Relaxed surfaces of ScGeNiLi (F-43m)

Miller indices refer to the conventional cell with roughly a = 6.0 Å. A slab's termination, or an adsorbate's site, needn't be the most stable one. Unless it was free, the lattice is the bulk crystal's, which may come from another functional.

A (111) slab (5 Ge, 5 Li, 5 Ni and 5 Sc atoms), relaxed in r2SCAN+rVV10 with the first 10 atoms held:
20
Lattice="4.239 0 0 -2.1195 3.6711 0 0 0 31.3404" pbc="T T F"
Ge 2.12 1.224 11.776
Ni 0 0 12.642
Sc 0 2.447 13.507
Li 2.12 1.224 14.372
Ge 0 0 15.238
Ni 0 2.447 16.103
Sc 2.12 1.224 16.968
Li 0 0 17.833
Ge 0 2.447 18.699
Ni 2.12 1.224 19.564
Li 0 0 7.231
Ge 0 2.447 8.488
Ni 2.12 1.224 9.078
Sc 0 0 9.978
Li 0 2.447 10.97
Sc 0 0 20.43
Li 0 2.447 21.311
Ge 2.12 1.224 22.251
Ni 0 0 22.939
Sc 0 2.447 23.943

A (210) slab (16 Ge, 16 Li, 16 Ni and 16 Sc atoms), relaxed in r2SCAN+rVV10:
64
Lattice="5.9949 0 0 0 13.405 0 0 0 25.624" pbc="T T F"
Li 1.704 2.37 6.999
Li 2.645 10.911 7.325
Li 5.26 4.327 7.436
Ni 4.51 1.764 7.792
Ge 2.969 0.023 8.083
Sc 3.092 6.727 8.217
Ge 5.949 6.711 8.194
Sc 0.114 13.275 8.184
Ni 1.439 4.818 8.928
Ni 4.423 11.461 8.995
Sc 5.926 9.399 9.173
Ge 0.059 2.664 9.366
Sc 3.051 2.835 9.46
Ge 2.946 9.368 9.466
Li 4.391 0.637 10.132
Ni 1.408 0.74 10.178
Li 1.357 7.389 10.197
Ni 4.395 7.446 10.214
Sc 5.77 5.314 10.679
Sc 2.749 11.996 10.652
Ge 2.885 5.399 10.844
Ge 5.898 12.05 10.809
Ni 1.319 10 11.423
Li 4.457 10.033 11.374
Li 1.39 3.365 11.452
Ni 4.367 3.35 11.549
Ge 2.912 1.329 12.14
Sc 5.882 1.333 12.135
Ge 5.894 8.035 12.195
Sc 2.878 8.067 12.175
Ni 1.345 6.049 12.825
Li 4.442 6.037 12.818
Li 1.444 12.73 12.806
Ni 4.342 12.718 12.799
Ge 2.896 10.732 13.429
Sc 5.876 10.7 13.449
Sc 2.885 4.029 13.489
Ge 5.909 4.033 13.484
Ni 1.369 2.012 14.075
Li 4.388 1.997 14.172
Ni 4.316 8.767 14.201
Li 1.46 8.733 14.25
Ge 2.901 6.716 14.815
Ge 5.882 13.368 14.78
Sc 2.773 0.048 14.945
Sc 5.747 6.771 14.972
Ni 4.406 4.622 15.446
Ni 1.398 11.321 15.41
Li 4.355 11.378 15.427
Li 1.393 4.725 15.492
Sc 0.053 2.527 16.164
Ge 5.943 9.399 16.158
Ge 3.057 2.698 16.258
Sc 2.928 9.368 16.451
Ni 1.425 7.306 16.629
Ni 4.436 0.544 16.696
Sc 3.111 5.492 17.44
Sc 0.094 12.039 17.407
Ge 2.952 12.056 17.43
Ge 5.966 5.339 17.541
Ni 1.512 3.598 17.832
Li 2.262 1.035 18.188
Li 5.642 7.856 18.299
Li 4.702 2.992 18.625

A (331) slab (8 Ge, 8 Li, 8 Ni and 8 Sc atoms), relaxed in r2SCAN+rVV10 with the first 12 atoms held:
32
Lattice="4.239 0 0 2.1195 9.2387 0 0 0 25.5587" pbc="T T F"
Ni 2.12 8.266 10.888
Sc 4.239 6.807 11.232
Li 2.12 5.349 11.576
Ge 4.239 3.89 11.92
Ni 2.12 2.431 12.264
Sc 4.239 0.972 12.607
Li 4.239 8.752 12.951
Ge 2.12 7.294 13.295
Ni 4.239 5.835 13.639
Sc 2.12 4.376 13.983
Li 4.239 2.917 14.327
Ge 2.12 1.459 14.67
Li 2.12 4.236 7.246
Li 4.239 6.641 7.785
Ge 4.239 2.691 8.016
Ni 2.12 1.528 8.337
Sc 2.12 9.095 8.522
Ge 2.12 6.283 9.215
Ni 4.239 4.794 9.47
Sc 2.12 3.416 9.871
Li 4.239 1.869 10.3
Ge 2.12 0.407 10.529
Ni 4.239 0.046 14.952
Sc 4.239 7.918 15.444
Li 2.12 6.311 15.651
Ge 4.239 4.744 16.088
Ni 2.12 3.372 16.281
Sc 4.239 1.806 16.793
Ge 2.12 8.1 17.442
Ni 4.239 6.672 17.515
Sc 2.12 5.184 18.036
Li 4.239 9.071 18.61

A (100) slab (5 Ge, 5 Li, 5 Ni and 5 Sc atoms), relaxed in r2SCAN+rVV10 with the first 8 atoms held:
20
Lattice="4.239 0 0 0 4.239 0 0 0 28.3885" pbc="T T F"
Sc 0 0 11.946
Ge 2.12 2.12 11.946
Li 2.12 0 13.445
Ni 0 2.12 13.445
Ge 0 0 14.944
Sc 2.12 2.12 14.944
Ni 2.12 0 16.442
Li 0 2.12 16.442
Li 2.12 0 6.749
Ni 0 2.12 7.725
Ge 0 0 8.879
Sc 2.12 2.12 8.946
Li 0 2.12 10.437
Ni 2.12 0 10.493
Sc 0 0 17.94
Ge 2.12 2.12 17.95
Ni 0 2.12 19.445
Li 2.12 0 19.45
Ge 0 0 20.892
Sc 2.12 2.12 21.106

A (110) slab (28 Ge, 28 Li, 28 Ni and 28 Sc atoms), relaxed in r2SCAN+rVV10 with the first 64 atoms held:
112
Lattice="4.239 0 0 0 23.9795 0 0 0 29.7366" pbc="T T F"
Sc 0 0 11.689
Ni 2.12 1.499 11.689
Ge 0 2.997 11.689
Li 2.12 4.496 11.689
Sc 0 5.995 11.689
Ni 2.12 7.494 11.689
Ge 0 8.992 11.689
Li 2.12 10.491 11.689
Sc 0 11.99 11.689
Ni 2.12 13.488 11.689
Ge 0 14.987 11.689
Li 2.12 16.486 11.689
Sc 0 17.985 11.689
Ni 2.12 19.483 11.689
Ge 0 20.982 11.689
Li 2.12 22.481 11.689
Ge 2.12 0 13.809
Li 0 1.499 13.809
Sc 2.12 2.997 13.809
Ni 0 4.496 13.809
Ge 2.12 5.995 13.809
Li 0 7.494 13.809
Sc 2.12 8.992 13.809
Ni 0 10.491 13.809
Ge 2.12 11.99 13.809
Li 0 13.488 13.809
Sc 2.12 14.987 13.809
Ni 0 16.486 13.809
Ge 2.12 17.985 13.809
Li 0 19.483 13.809
Sc 2.12 20.982 13.809
Ni 0 22.481 13.809
Sc 0 0 15.928
Ni 2.12 1.499 15.928
Ge 0 2.997 15.928
Li 2.12 4.496 15.928
Sc 0 5.995 15.928
Ni 2.12 7.494 15.928
Ge 0 8.992 15.928
Li 2.12 10.491 15.928
Sc 0 11.99 15.928
Ni 2.12 13.488 15.928
Ge 0 14.987 15.928
Li 2.12 16.486 15.928
Sc 0 17.985 15.928
Ni 2.12 19.483 15.928
Ge 0 20.982 15.928
Li 2.12 22.481 15.928
Ge 2.12 0 18.048
Li 0 1.499 18.048
Sc 2.12 2.997 18.048
Ni 0 4.496 18.048
Ge 2.12 5.995 18.048
Li 0 7.494 18.048
Sc 2.12 8.992 18.048
Ni 0 10.491 18.048
Ge 2.12 11.99 18.048
Li 0 13.488 18.048
Sc 2.12 14.987 18.048
Ni 0 16.486 18.048
Ge 2.12 17.985 18.048
Li 0 19.483 18.048
Sc 2.12 20.982 18.048
Ni 0 22.481 18.048
Li 2.12 9.321 6.006
Li 2.12 3.361 6.06
Li 2.12 16.46 7.248
Ge 0 8.822 7.425
Ge 0 2.81 7.455
Sc 0 5.804 7.484
Sc 0 11.782 7.464
Ge 0 14.701 7.601
Sc 0 23.806 7.563
Ni 2.12 1.406 7.719
Ni 2.12 7.412 7.691
Ni 2.12 13.513 7.658
Li 0 18.769 8.354
Sc 2.12 9.093 9.435
Sc 2.12 3.081 9.464
Ni 0 16.446 9.503
Sc 2.12 20.884 9.544
Li 0 1.489 9.617
Ni 0 4.529 9.642
Ge 2.12 5.95 9.573
Li 0 7.482 9.577
Ni 0 10.547 9.629
Ge 2.12 11.958 9.556
Li 0 13.4 9.641
Sc 2.12 15.01 9.577
Ge 2.12 17.955 9.618
Ge 2.12 23.876 9.575
Ni 0 22.486 9.686
Ni 2.12 1.474 19.926
Ni 2.12 7.476 19.929
Ge 0 2.882 20.14
Sc 0 5.852 20.142
Ge 0 8.868 20.138
Ni 2.12 13.503 20.058
Li 2.12 16.387 20.06
Sc 0 17.981 20.146
Ge 0 20.943 20.122
Sc 0 23.876 20.144
Sc 0 11.846 20.193
Ge 0 14.864 20.183
Ni 2.12 19.421 20.223
Li 2.12 21.638 21.418
Li 2.12 3.44 21.54
Li 2.12 9.569 21.496
Ni 0 16.455 22.047
Ge 2.12 17.669 22.117
Sc 2.12 14.8 22.202
Li 0 19.385 22.503
